Relaxed structures from a DFT study of these cases:
- tricarbonyl(trimethylenemethane)ruthenium adsorbed on a full inhibitor layer of (dimethylamino)trimethylsilane (bound by SiMe3(NMe2) → SiC5H14N* + ½ H2; 1.9 per nm²), less one molecule per cell, on bare Ru(0001)
- the reaction Ru(tmm)(CO)3 → Ru(tmm)(CO)3* (between the inhibitors; Ru(tmm)(CO)3 = tricarbonyl(trimethylenemethane)ruthenium) at a full inhibitor layer of (dimethylamino)trimethylsilane (bound by SiMe3(NMe2) → SiC5H14N* + ½ H2; 1.9 per nm²) on bare Ru(0001)
- the reaction Ru(tmm)(CO)3 → Ru(tmm)(CO)2* + CO* (Ru(tmm)(CO)3 = tricarbonyl(trimethylenemethane)ruthenium) at a full inhibitor layer of (dimethylamino)trimethylsilane (bound by SiMe3(NMe2) → SiC5H14N* + ½ H2; 1.9 per nm²), less one molecule per cell, on bare Ru(0001)
- the reaction Ru(tmm)(CO)3 → C7H5O3Ru* + H* (by C-H scission; Ru(tmm)(CO)3 = tricarbonyl(trimethylenemethane)ruthenium) at a full inhibitor layer of (dimethylamino)trimethylsilane (bound by SiMe3(NMe2) → SiC5H14N* + ½ H2; 1.9 per nm²) on bare Ru(0001)
- the reaction Ru(tmm)(CO)3 → Ru(tmm)(CO)2* + CO* (Ru(tmm)(CO)3 = tricarbonyl(trimethylenemethane)ruthenium) at a full inhibitor layer of (dimethylamino)trimethylsilane (bound by SiMe3(NMe2) → SiC5H14N* + ½ H2; 1.9 per nm²) on bare Ru(0001)
- tricarbonyl(trimethylenemethane)ruthenium adsorbed on a full inhibitor layer of (dimethylamino)trimethylsilane (bound by SiMe3(NMe2) → SiC5H14N* + ½ H2; 1.9 per nm²) on bare Ru(0001)

They can include metastable forms and reference structures, such as a clean host or a free molecule. Learned potentials proposed many of the starting structures, and made any amorphous part.

A slab (C22H48N3O3Ru101Si3), relaxed in r2SCAN+rVV10 with the first 50 atoms held:
180
Lattice="13.485 0 0 -6.7425 11.6784 0 0 0 27.5" pbc="T T F"
Ru 0 1.557 6
Ru 2.697 1.557 6
Ru 5.394 1.557 6
Ru 8.091 1.557 6
Ru 10.788 1.557 6
Ru -1.349 3.893 6
Ru 1.348 3.893 6
Ru 4.045 3.893 6
Ru 6.742 3.893 6
Ru 9.439 3.893 6
Ru -2.697 6.229 6
Ru 0 6.229 6
Ru 2.697 6.229 6
Ru 5.394 6.229 6
Ru 8.091 6.229 6
Ru -4.046 8.564 6
Ru -1.349 8.564 6
Ru 1.348 8.564 6
Ru 4.045 8.564 6
Ru 6.742 8.564 6
Ru -5.394 10.9 6
Ru -2.697 10.9 6
Ru 0 10.9 6
Ru 2.697 10.9 6
Ru 5.394 10.9 6
Ru 1.348 0.779 8.126
Ru 4.045 0.779 8.126
Ru 6.742 0.779 8.126
Ru 9.439 0.779 8.126
Ru 12.136 0.779 8.126
Ru 0 3.114 8.126
Ru 2.697 3.114 8.126
Ru 5.394 3.114 8.126
Ru 8.091 3.114 8.126
Ru 10.788 3.114 8.126
Ru -1.349 5.45 8.126
Ru 1.348 5.45 8.126
Ru 4.045 5.45 8.126
Ru 6.742 5.45 8.126
Ru 9.439 5.45 8.126
Ru -2.697 7.786 8.126
Ru 0 7.786 8.126
Ru 2.697 7.786 8.126
Ru 5.394 7.786 8.126
Ru 8.091 7.786 8.126
Ru -4.046 10.121 8.126
Ru -1.349 10.121 8.126
Ru 1.348 10.121 8.126
Ru 4.045 10.121 8.126
Ru 6.742 10.121 8.126
Ru 5.391 1.57 10.236
Ru 10.781 1.551 10.246
Ru 9.444 3.896 10.219
Ru 2.705 6.229 10.249
Ru -4.041 8.561 10.241
Ru -1.346 8.553 10.218
Ru 1.342 8.556 10.241
Ru 4.052 8.567 10.229
Ru 6.727 8.559 10.216
Ru -2.696 10.884 10.242
Ru 2.707 10.883 10.197
Ru 0.005 1.579 10.265
Ru 2.683 1.566 10.251
Ru 8.096 1.569 10.276
Ru -1.341 3.886 10.269
Ru 1.349 3.892 10.269
Ru 4.048 3.898 10.268
Ru 6.747 3.89 10.265
Ru -2.697 6.232 10.251
Ru 0 6.226 10.259
Ru 5.387 6.237 10.251
Ru 8.086 6.219 10.261
Ru -5.396 10.918 10.253
Ru -0.003 10.883 10.261
Ru 5.392 10.909 10.257
Ru 4.047 0.742 12.278
Ru 6.69 0.741 12.285
Ru 12.142 0.853 12.313
Ru 2.725 3.123 12.298
Ru 5.381 3.146 12.313
Ru -1.338 5.5 12.27
Ru 1.371 5.491 12.301
Ru 4.064 5.487 12.283
Ru 6.708 5.451 12.308
Ru 9.45 5.517 12.313
Ru -2.679 7.803 12.279
Ru -0.015 7.803 12.287
Ru 2.725 7.763 12.28
Ru 8.074 7.794 12.292
Ru -4.054 10.106 12.272
Ru -1.376 10.146 12.339
Ru 1.355 10.1 12.321
Ru 6.759 10.086 12.331
Ru 1.338 0.787 12.357
Ru 9.431 0.79 12.352
Ru 10.789 3.089 12.392
Ru 0.016 3.16 12.417
Ru 5.392 7.803 12.38
Ru 4.007 10.132 12.396
Ru 8.067 3.107 12.475
H 5.378 10.902 13.281
C 2.725 10.911 13.786
C 9.734 4.003 13.876
C 6.657 8.464 13.993
H 1.735 10.231 14.047
C -1.522 11.387 14.062
H 4.342 0.434 14.211
C 7.252 2.634 14.193
H 7.663 7.943 14.21
H 6.903 9.569 14.199
H 6.107 0.334 14.324
H 1.872 5.032 14.335
H 3.515 3.403 14.362
O 9.696 5.142 14.406
C 1.239 0.703 14.504
H 6.94 5.395 14.618
H 0.197 5.69 14.562
H -0.775 7.923 14.641
Ru 9.248 2.17 14.698
O 6.176 2.667 14.731
N 0.323 3.595 14.722
H 0.313 0.211 14.821
H 2.054 0.062 14.868
H 11.669 0.594 14.867
C 0.916 4.931 14.891
H -4.092 9.733 14.885
H -1.585 4.426 15.042
H -3.086 8.297 15.033
C 2.845 11.675 15.031
H 3.642 6.965 15.078
C 3.149 2.999 15.329
H 5.3 5.297 15.313
H 0.868 7.934 15.311
H 3.447 8.705 15.254
C 10.756 0.708 15.445
Si 1.423 2.302 15.384
H -1.478 2.704 15.391
C -0.951 3.647 15.467
C -3.301 9.269 15.489
H 0.738 11.677 15.503
H 3.876 2.233 15.601
C 6.348 5.442 15.58
C -0.194 8.068 15.565
Si -1.781 10.345 15.649
C 3.95 7.829 15.673
Si 5.796 8.091 15.671
C 8.445 0.395 15.787
H 1.162 5.151 15.941
H 3.257 3.821 16.044
N -0.439 9.373 16.127
H 6.679 4.584 16.169
H 8.683 6.677 16.161
C 9.319 3.063 16.339
N 6.554 6.667 16.299
H -0.483 7.262 16.26
H 5.595 10.414 16.422
H 10.903 0.856 16.511
H -0.775 3.887 16.523
H -3.715 9.082 16.487
H 3.618 7.689 16.707
H 3.691 0.387 16.85
H 8.574 0.572 16.848
C 6.172 9.553 16.772
H 7.227 9.838 16.759
C 7.877 6.737 16.904
C -2.086 11.584 17.021
H 5.41 0.697 17.062
H 1.432 9.532 17.079
C 1.008 2.09 17.206
C 0.362 9.593 17.315
H 0.019 1.652 17.357
O 9.428 3.605 17.351
H 7.985 7.664 17.467
H 1.737 1.404 17.649
H 8.01 5.9 17.596
H 0.17 10.573 17.747
H 1.058 3.023 17.773
H 5.877 9.355 17.806
H -2.135 11.098 17.999
H 0.148 8.834 18.082

A slab (C17H34N2O3Ru101Si2), relaxed in r2SCAN+rVV10 with the first 50 atoms held:
159
Lattice="13.485 0 0 -6.7425 11.6784 0 0 0 25" pbc="T T F"
Ru 0 1.557 6
Ru 2.697 1.557 6
Ru 5.394 1.557 6
Ru 8.091 1.557 6
Ru 10.788 1.557 6
Ru -1.349 3.893 6
Ru 1.348 3.893 6
Ru 4.045 3.893 6
Ru 6.742 3.893 6
Ru 9.439 3.893 6
Ru -2.697 6.229 6
Ru 0 6.229 6
Ru 2.697 6.229 6
Ru 5.394 6.229 6
Ru 8.091 6.229 6
Ru -4.046 8.564 6
Ru -1.349 8.564 6
Ru 1.348 8.564 6
Ru 4.045 8.564 6
Ru 6.742 8.564 6
Ru -5.394 10.9 6
Ru -2.697 10.9 6
Ru 0 10.9 6
Ru 2.697 10.9 6
Ru 5.394 10.9 6
Ru 1.348 0.779 8.126
Ru 4.045 0.779 8.126
Ru 6.742 0.779 8.126
Ru 9.439 0.779 8.126
Ru 12.136 0.779 8.126
Ru 0 3.114 8.126
Ru 2.697 3.114 8.126
Ru 5.394 3.114 8.126
Ru 8.091 3.114 8.126
Ru 10.788 3.114 8.126
Ru -1.349 5.45 8.126
Ru 1.348 5.45 8.126
Ru 4.045 5.45 8.126
Ru 6.742 5.45 8.126
Ru 9.439 5.45 8.126
Ru -2.697 7.786 8.126
Ru 0 7.786 8.126
Ru 2.697 7.786 8.126
Ru 5.394 7.786 8.126
Ru 8.091 7.786 8.126
Ru -4.046 10.121 8.126
Ru -1.349 10.121 8.126
Ru 1.348 10.121 8.126
Ru 4.045 10.121 8.126
Ru 6.742 10.121 8.126
Ru 2.695 1.565 10.239
Ru 5.395 1.563 10.248
Ru 6.739 3.884 10.237
Ru 5.395 6.239 10.236
Ru 8.093 6.219 10.21
Ru -4.025 8.571 10.228
Ru -1.344 8.554 10.227
Ru 6.734 8.562 10.246
Ru 5.383 10.898 10.244
Ru 0.011 1.569 10.25
Ru 8.094 1.551 10.256
Ru 10.777 1.567 10.253
Ru -1.34 3.885 10.266
Ru 1.346 3.885 10.251
Ru 4.043 3.89 10.258
Ru 9.44 3.919 10.261
Ru -2.719 6.227 10.257
Ru 0.001 6.223 10.252
Ru 2.692 6.225 10.263
Ru 1.346 8.573 10.261
Ru 4.052 8.561 10.257
Ru -5.377 10.908 10.253
Ru -2.693 10.893 10.258
Ru 0.009 10.885 10.252
Ru 2.69 10.9 10.26
Ru 1.306 0.769 12.328
Ru 4.042 0.784 12.293
Ru 6.718 0.779 12.298
Ru 9.459 0.771 12.291
Ru 12.13 0.763 12.301
Ru 2.718 3.099 12.281
Ru 5.371 3.106 12.285
Ru 8.105 3.121 12.33
Ru 10.787 3.109 12.286
Ru 3.998 5.426 12.329
Ru 6.734 5.433 12.314
Ru -1.339 5.477 12.291
Ru 1.31 5.47 12.289
Ru -2.669 7.757 12.284
Ru -0.014 7.762 12.284
Ru 2.676 7.785 12.283
Ru 8.112 7.833 12.313
Ru -4.01 10.112 12.329
Ru 4.048 10.103 12.283
Ru -1.334 10.162 12.32
Ru 6.719 10.154 12.29
Ru 0.037 3.132 12.416
Ru 9.406 5.404 12.446
Ru 5.394 7.829 12.435
Ru 1.382 10.096 12.412
C 5.454 6.278 13.778
C 0.051 0.203 14.017
C 8.501 8.479 14.115
C -1.149 11.444 14.052
H 12.422 0.498 14.173
H 6.341 0.64 14.185
H 8.397 3.274 14.232
C 9.074 4.202 14.249
O 4.509 5.748 14.422
H 6.826 10.852 14.447
H 4.668 0.186 14.491
H 10.043 3.81 14.58
Ru 7.418 6.809 14.619
O -4.391 9.426 14.599
N 0.273 3.082 14.746
N 1.381 10.087 14.726
H 2.273 3.836 14.783
H 0.997 5.066 14.838
H -0.969 7.874 14.829
H 3.246 11.067 14.831
H 8.593 0.481 14.864
H -1.298 4.475 14.922
H 1.407 7.969 14.914
H 3.003 8.742 14.919
H 3.195 1.736 14.99
H 11.697 2.775 15.083
C 1.286 4.065 15.192
C 2.229 11.196 15.219
Si 0.727 1.395 15.292
C -1.014 3.502 15.337
H 6.522 4.167 15.335
C 8.501 5.053 15.328
C 1.967 8.837 15.266
Si -0.348 10.279 15.276
H -3.346 6.47 15.393
C -1.143 8.627 15.604
C 2.534 1.269 15.721
H -2.225 8.786 15.654
H 2.776 0.202 15.763
C 7.164 4.918 15.784
C 9.174 6.214 15.818
C 6.596 7.757 15.995
H 1.351 4.095 16.289
H 2.27 11.206 16.316
H -0.945 3.587 16.429
H 1.973 8.848 16.365
H -0.809 8.232 16.569
H 2.727 1.703 16.706
H 12.219 1.003 16.781
H 6.92 5.207 16.799
H 9.015 6.514 16.848
O 6.052 8.385 16.795
H 6.746 0.51 16.878
C -0.18 1.033 16.896
C -0.335 11.152 16.941
H 0.139 0.044 17.238
H -1.362 11.164 17.32
H 0.06 1.746 17.689
H 0.277 10.635 17.685

A slab (C17H34N2O3Ru101Si2), relaxed in r2SCAN+rVV10 with the first 50 atoms held:
159
Lattice="13.485 0 0 -6.7425 11.6784 0 0 0 25" pbc="T T F"
Ru 0 1.557 6
Ru 2.697 1.557 6
Ru 5.394 1.557 6
Ru 8.091 1.557 6
Ru 10.788 1.557 6
Ru -1.349 3.893 6
Ru 1.348 3.893 6
Ru 4.045 3.893 6
Ru 6.742 3.893 6
Ru 9.439 3.893 6
Ru -2.697 6.229 6
Ru 0 6.229 6
Ru 2.697 6.229 6
Ru 5.394 6.229 6
Ru 8.091 6.229 6
Ru -4.046 8.564 6
Ru -1.349 8.564 6
Ru 1.348 8.564 6
Ru 4.045 8.564 6
Ru 6.742 8.564 6
Ru -5.394 10.9 6
Ru -2.697 10.9 6
Ru 0 10.9 6
Ru 2.697 10.9 6
Ru 5.394 10.9 6
Ru 1.348 0.779 8.126
Ru 4.045 0.779 8.126
Ru 6.742 0.779 8.126
Ru 9.439 0.779 8.126
Ru 12.136 0.779 8.126
Ru 0 3.114 8.126
Ru 2.697 3.114 8.126
Ru 5.394 3.114 8.126
Ru 8.091 3.114 8.126
Ru 10.788 3.114 8.126
Ru -1.349 5.45 8.126
Ru 1.348 5.45 8.126
Ru 4.045 5.45 8.126
Ru 6.742 5.45 8.126
Ru 9.439 5.45 8.126
Ru -2.697 7.786 8.126
Ru 0 7.786 8.126
Ru 2.697 7.786 8.126
Ru 5.394 7.786 8.126
Ru 8.091 7.786 8.126
Ru -4.046 10.121 8.126
Ru -1.349 10.121 8.126
Ru 1.348 10.121 8.126
Ru 4.045 10.121 8.126
Ru 6.742 10.121 8.126
Ru 2.696 1.564 10.24
Ru 5.395 1.564 10.249
Ru 1.345 3.885 10.25
Ru 6.739 3.885 10.237
Ru 5.395 6.238 10.235
Ru 8.093 6.219 10.21
Ru -4.024 8.571 10.228
Ru -1.344 8.554 10.227
Ru 6.733 8.562 10.247
Ru 5.384 10.898 10.245
Ru 0.011 1.569 10.25
Ru 8.095 1.552 10.256
Ru 10.777 1.566 10.253
Ru -1.34 3.885 10.265
Ru 4.044 3.89 10.257
Ru 9.439 3.919 10.262
Ru -2.719 6.227 10.256
Ru 0 6.223 10.251
Ru 2.692 6.225 10.263
Ru 1.345 8.573 10.26
Ru 4.052 8.561 10.257
Ru -5.378 10.908 10.254
Ru -2.693 10.894 10.259
Ru 0.008 10.885 10.253
Ru 2.69 10.9 10.259
Ru 1.306 0.77 12.328
Ru 4.041 0.784 12.294
Ru 6.72 0.779 12.299
Ru 9.458 0.771 12.29
Ru 12.129 0.763 12.301
Ru 2.718 3.098 12.28
Ru 5.37 3.105 12.285
Ru 8.105 3.121 12.331
Ru 10.786 3.107 12.285
Ru 3.997 5.425 12.328
Ru 6.733 5.433 12.314
Ru -1.34 5.476 12.291
Ru 1.309 5.468 12.288
Ru -2.669 7.757 12.285
Ru -0.015 7.762 12.282
Ru 2.676 7.786 12.282
Ru 8.112 7.833 12.312
Ru -4.01 10.113 12.329
Ru 4.046 10.104 12.283
Ru -1.333 10.162 12.321
Ru 6.718 10.153 12.29
Ru 0.036 3.132 12.414
Ru 9.406 5.404 12.447
Ru 5.394 7.829 12.436
Ru 1.38 10.093 12.411
C 5.451 6.278 13.777
C 0.051 0.207 14.019
C 8.494 8.487 14.113
C -1.14 11.443 14.056
H 12.423 0.501 14.175
H 6.354 0.636 14.188
H 8.395 3.282 14.238
C 9.068 4.211 14.256
O 4.506 5.747 14.421
H 4.679 0.188 14.496
H 6.827 10.857 14.452
H 10.037 3.823 14.589
Ru 7.407 6.819 14.619
O -4.396 9.434 14.595
N 0.271 3.087 14.744
N 1.381 10.058 14.725
H 2.268 3.845 14.789
H 0.99 5.073 14.827
H -1.03 7.895 14.829
H 3.269 10.995 14.834
H 8.64 0.44 14.878
H -1.304 4.477 14.914
H 1.355 7.939 14.901
H 2.972 8.67 14.879
H 3.195 1.743 14.978
H 11.693 2.775 15.075
C 1.279 4.075 15.189
C 1.944 8.79 15.246
C 2.256 11.143 15.225
Si 0.729 1.401 15.291
C -1.02 3.504 15.331
H 6.514 4.177 15.339
C 8.492 5.065 15.33
Si -0.343 10.278 15.282
H -3.356 6.483 15.394
C -1.163 8.641 15.619
C 2.537 1.281 15.716
H -2.239 8.825 15.704
H 2.781 0.214 15.767
C 7.155 4.93 15.786
C 9.163 6.228 15.819
C 6.586 7.775 15.99
H 1.336 4.113 16.287
H 1.972 8.794 16.345
H 2.3 11.142 16.322
H -0.954 3.59 16.423
H -0.81 8.225 16.567
H 2.733 1.724 16.697
H 12.226 1.009 16.787
H 6.911 5.222 16.8
H 9.003 6.529 16.848
O 6.04 8.41 16.782
H 6.809 0.504 16.876
C -0.174 1.043 16.898
C -0.309 11.159 16.942
H 0.149 0.056 17.245
H -1.336 11.209 17.315
H 0.067 1.76 17.688
H 0.281 10.624 17.692

A slab (C10H28N2Ru100Si2), relaxed in r2SCAN+rVV10 with the first 50 atoms held:
142
Lattice="13.485 0 0 -6.7425 11.6784 0 0 0 25" pbc="T T F"
Ru 0 1.557 6
Ru 2.697 1.557 6
Ru 5.394 1.557 6
Ru 8.091 1.557 6
Ru 10.788 1.557 6
Ru -1.349 3.893 6
Ru 1.348 3.893 6
Ru 4.045 3.893 6
Ru 6.742 3.893 6
Ru 9.439 3.893 6
Ru -2.697 6.229 6
Ru 0 6.229 6
Ru 2.697 6.229 6
Ru 5.394 6.229 6
Ru 8.091 6.229 6
Ru -4.046 8.564 6
Ru -1.349 8.564 6
Ru 1.348 8.564 6
Ru 4.045 8.564 6
Ru 6.742 8.564 6
Ru -5.394 10.9 6
Ru -2.697 10.9 6
Ru 0 10.9 6
Ru 2.697 10.9 6
Ru 5.394 10.9 6
Ru 1.348 0.779 8.126
Ru 4.045 0.779 8.126
Ru 6.742 0.779 8.126
Ru 9.439 0.779 8.126
Ru 12.136 0.779 8.126
Ru 0 3.114 8.126
Ru 2.697 3.114 8.126
Ru 5.394 3.114 8.126
Ru 8.091 3.114 8.126
Ru 10.788 3.114 8.126
Ru -1.349 5.45 8.126
Ru 1.348 5.45 8.126
Ru 4.045 5.45 8.126
Ru 6.742 5.45 8.126
Ru 9.439 5.45 8.126
Ru -2.697 7.786 8.126
Ru 0 7.786 8.126
Ru 2.697 7.786 8.126
Ru 5.394 7.786 8.126
Ru 8.091 7.786 8.126
Ru -4.046 10.121 8.126
Ru -1.349 10.121 8.126
Ru 1.348 10.121 8.126
Ru 4.045 10.121 8.126
Ru 6.742 10.121 8.126
Ru 2.695 1.565 10.24
Ru 5.395 1.568 10.246
Ru 8.094 1.558 10.247
Ru 6.741 3.894 10.247
Ru -4.05 8.565 10.25
Ru -1.346 8.559 10.224
Ru 4.046 8.566 10.247
Ru -2.698 10.888 10.249
Ru 0.008 10.888 10.249
Ru 5.386 10.892 10.245
Ru 0.006 1.569 10.252
Ru 10.777 1.561 10.254
Ru -1.341 3.888 10.259
Ru 1.348 3.888 10.263
Ru 4.045 3.894 10.256
Ru 9.437 3.897 10.261
Ru -2.7 6.226 10.251
Ru -0.001 6.227 10.25
Ru 2.696 6.228 10.258
Ru 5.394 6.231 10.251
Ru 8.092 6.23 10.251
Ru 1.34 8.571 10.261
Ru 6.741 8.558 10.258
Ru -5.385 10.909 10.257
Ru 2.689 10.896 10.257
Ru 12.128 0.748 12.294
Ru 1.298 0.762 12.338
Ru 4.039 0.765 12.3
Ru 6.718 0.797 12.301
Ru 9.443 0.803 12.296
Ru 2.722 3.119 12.296
Ru 8.098 3.125 12.304
Ru 10.749 3.125 12.298
Ru 5.382 3.153 12.301
Ru 4.047 5.449 12.306
Ru 6.742 5.442 12.305
Ru -1.362 5.481 12.289
Ru 1.357 5.471 12.295
Ru 9.44 5.457 12.304
Ru -2.707 7.787 12.297
Ru -0.021 7.762 12.291
Ru 2.711 7.768 12.296
Ru 5.387 7.777 12.307
Ru 8.097 7.781 12.304
Ru -4.044 10.081 12.303
Ru 4.046 10.093 12.287
Ru 6.761 10.109 12.317
Ru -1.353 10.165 12.329
Ru 0.01 3.148 12.406
Ru 1.379 10.098 12.414
C 0.055 0.245 14.045
C -1.177 11.495 14.031
H 12.401 0.453 14.16
H 6.334 0.675 14.177
H 4.647 0.256 14.476
H 6.885 10.901 14.483
N -0.005 3.131 14.724
N 1.345 10.127 14.726
H 11.419 2.6 14.83
H -1.738 4.34 14.803
H -0.89 7.87 14.8
H 3.191 11.143 14.828
H 8.518 0.531 14.874
H 3.048 2.051 14.929
H 1.865 4.122 14.949
H 0.449 5.184 14.892
H 1.409 8.011 14.927
H 2.984 8.817 14.959
C -1.388 3.379 15.195
Si -0.394 10.3 15.245
C 2.173 11.251 15.221
Si 0.615 1.515 15.296
C 0.828 4.227 15.27
C 1.941 8.891 15.287
H -2.267 8.737 15.421
C -1.182 8.635 15.527
C 2.431 1.596 15.707
H 2.778 0.566 15.841
H -1.435 3.411 16.291
H 2.218 11.255 16.318
H 0.784 4.247 16.369
H 1.921 8.908 16.386
H -0.962 8.272 16.536
H 2.59 2.13 16.648
H 12.172 0.955 16.809
H 6.656 0.508 16.881
C -0.239 1.114 16.921
C -0.412 11.145 16.925
H 0.19 0.186 17.312
H -1.442 11.139 17.295
H -0.086 1.886 17.68
H 0.199 10.623 17.666

A slab (C17H34N2O3Ru101Si2), relaxed in r2SCAN+rVV10 with the first 50 atoms held:
159
Lattice="13.485 0 0 -6.7425 11.6784 0 0 0 25" pbc="T T F"
Ru 0 1.557 6
Ru 2.697 1.557 6
Ru 5.394 1.557 6
Ru 8.091 1.557 6
Ru 10.788 1.557 6
Ru -1.349 3.893 6
Ru 1.348 3.893 6
Ru 4.045 3.893 6
Ru 6.742 3.893 6
Ru 9.439 3.893 6
Ru -2.697 6.229 6
Ru 0 6.229 6
Ru 2.697 6.229 6
Ru 5.394 6.229 6
Ru 8.091 6.229 6
Ru -4.046 8.564 6
Ru -1.349 8.564 6
Ru 1.348 8.564 6
Ru 4.045 8.564 6
Ru 6.742 8.564 6
Ru -5.394 10.9 6
Ru -2.697 10.9 6
Ru 0 10.9 6
Ru 2.697 10.9 6
Ru 5.394 10.9 6
Ru 1.348 0.779 8.126
Ru 4.045 0.779 8.126
Ru 6.742 0.779 8.126
Ru 9.439 0.779 8.126
Ru 12.136 0.779 8.126
Ru 0 3.114 8.126
Ru 2.697 3.114 8.126
Ru 5.394 3.114 8.126
Ru 8.091 3.114 8.126
Ru 10.788 3.114 8.126
Ru -1.349 5.45 8.126
Ru 1.348 5.45 8.126
Ru 4.045 5.45 8.126
Ru 6.742 5.45 8.126
Ru 9.439 5.45 8.126
Ru -2.697 7.786 8.126
Ru 0 7.786 8.126
Ru 2.697 7.786 8.126
Ru 5.394 7.786 8.126
Ru 8.091 7.786 8.126
Ru -4.046 10.121 8.126
Ru -1.349 10.121 8.126
Ru 1.348 10.121 8.126
Ru 4.045 10.121 8.126
Ru 6.742 10.121 8.126
Ru 0.005 1.571 10.247
Ru 2.695 1.565 10.246
Ru 8.098 1.557 10.238
Ru 10.785 1.556 10.244
Ru 6.74 3.892 10.203
Ru 0.002 6.22 10.248
Ru 5.406 6.231 10.246
Ru 8.073 6.228 10.238
Ru -4.04 8.564 10.235
Ru 4.045 8.557 10.238
Ru 6.731 8.578 10.225
Ru -2.687 10.894 10.243
Ru 0.01 10.889 10.243
Ru 5.391 1.56 10.251
Ru -1.335 3.893 10.262
Ru 1.343 3.885 10.266
Ru 4.051 3.901 10.275
Ru 9.442 3.891 10.262
Ru -2.691 6.223 10.255
Ru 2.702 6.235 10.254
Ru -1.338 8.553 10.251
Ru 1.349 8.571 10.28
Ru -5.401 10.908 10.269
Ru 2.691 10.889 10.268
Ru 5.39 10.885 10.256
Ru 1.332 0.745 12.329
Ru 4.043 0.771 12.277
Ru 6.737 0.787 12.254
Ru 9.473 0.785 12.278
Ru 12.104 0.753 12.269
Ru 2.715 3.132 12.31
Ru 5.39 3.116 12.327
Ru 8.108 3.114 12.32
Ru 10.771 3.127 12.283
Ru -1.351 5.44 12.289
Ru 9.477 5.418 12.289
Ru 1.371 5.466 12.292
Ru 4 5.474 12.297
Ru -2.678 7.763 12.31
Ru 0.014 7.757 12.305
Ru 2.69 7.765 12.299
Ru 8.068 7.782 12.344
Ru -4.039 10.146 12.275
Ru -1.385 10.148 12.301
Ru 4.042 10.134 12.299
Ru 6.724 10.135 12.299
Ru -0.013 3.103 12.398
Ru 6.73 5.404 12.409
Ru 1.315 10.164 12.397
Ru 5.395 7.781 12.592
C 6.788 3.891 14.016
H 7.675 3.144 14.142
C 9.046 7.531 14.066
H 5.858 3.244 14.22
C -1.905 10.521 14.33
C 1.192 0.256 14.402
C 4.921 8.028 14.371
H 3.011 3.435 14.492
H 0.144 7.44 14.472
O -3.321 7.729 14.515
H 8.824 0.668 14.63
H 7.04 0.776 14.572
Ru 7.254 6.854 14.631
H -1.999 11.585 14.616
N -0.116 2.984 14.688
H 11.248 3.084 14.668
H -2.814 10.009 14.677
N 1.082 10.475 14.664
H -6.431 11.331 14.683
H 11.91 1.437 14.796
H -4.671 11.385 14.771
H 0.965 4.798 14.925
H -0.799 4.97 14.902
H 3.156 10.271 14.948
C 7.891 0.224 15.009
H 2.245 8.76 15.041
C 12.049 2.476 15.117
C 6.939 4.784 15.197
H 9.109 4.789 15.164
Si 1.168 1.856 15.329
C 0.028 4.342 15.255
H 4.863 5.361 15.334
Si -0.489 9.791 15.285
C 2.23 9.813 15.307
H 3.618 2.073 15.437
C 2.789 2.783 15.359
C -0.306 7.937 15.354
O 4.481 8.233 15.436
H -1.279 7.477 15.522
C 8.232 5.208 15.654
C 5.853 5.484 15.764
H 7.863 0.374 16.097
C 7.344 8.015 16.093
H 11.945 2.53 16.209
H 2.827 3.444 16.231
H 0.354 7.679 16.189
H -0.001 4.318 16.354
H 2.197 9.911 16.402
H 8.354 5.435 16.706
H 5.893 5.783 16.804
O 7.43 8.761 16.968
C 0.755 1.509 17.13
C -0.666 10.325 17.082
H -0.1 0.84 17.243
H -0.886 11.39 17.187
H -1.517 9.78 17.5
H 1.616 0.998 17.573
H 0.574 2.409 17.724
H 0.204 10.09 17.7
